Relaxed surfaces of NNi7Ge (Pmma)

Miller indices refer to the conventional cell with roughly a = 3.7 Å, b = 3.6 Å, c = 14.2 Å. A slab's termination, or an adsorbate's site, needn't be the most stable one. Unless it was free, the lattice is the bulk crystal's, which may come from another functional.

A (001) slab (4 Ge, 4 N and 28 Ni atoms, net moment 11.2 μB), relaxed in r2SCAN:
36
Lattice="5.0616 0 0 0.1317 5.0599 0 0 0 27.2854" pbc="T T F"
N 3.176 0.635 7.257
N 0.711 3.165 7.257
Ni 4.702 1.666 7.513
Ni 2.239 2.188 7.461
Ni 4.243 4.141 7.458
Ni 1.781 4.664 7.513
Ni 3.176 0.634 9.254
Ni 0.71 3.166 9.254
Ge 0.645 0.635 9.486
Ge 3.241 3.165 9.471
Ni 1.943 1.9 11.106
Ni 4.471 1.903 11.099
Ni 2.012 4.427 11.099
Ni 4.539 4.43 11.108
Ni 0.645 0.635 12.815
Ni 3.175 0.636 12.79
Ni 0.711 3.164 12.79
Ni 3.241 3.165 12.818
Ni 1.943 1.9 14.448
Ni 4.54 4.43 14.445
Ni 4.474 1.899 14.473
Ni 2.008 4.431 14.473
Ni 0.644 0.635 16.157
Ni 3.178 0.632 16.163
Ni 0.707 3.168 16.163
Ni 3.242 3.165 16.155
Ge 1.943 1.9 17.777
Ge 4.54 4.43 17.791
Ni 4.473 1.901 18.009
Ni 2.01 4.429 18.009
Ni 2.947 0.869 19.75
Ni 0.938 2.931 19.75
Ni 0.349 0.347 19.801
Ni 3.538 3.454 19.805
N 4.474 1.9 20.005
N 2.009 4.43 20.005
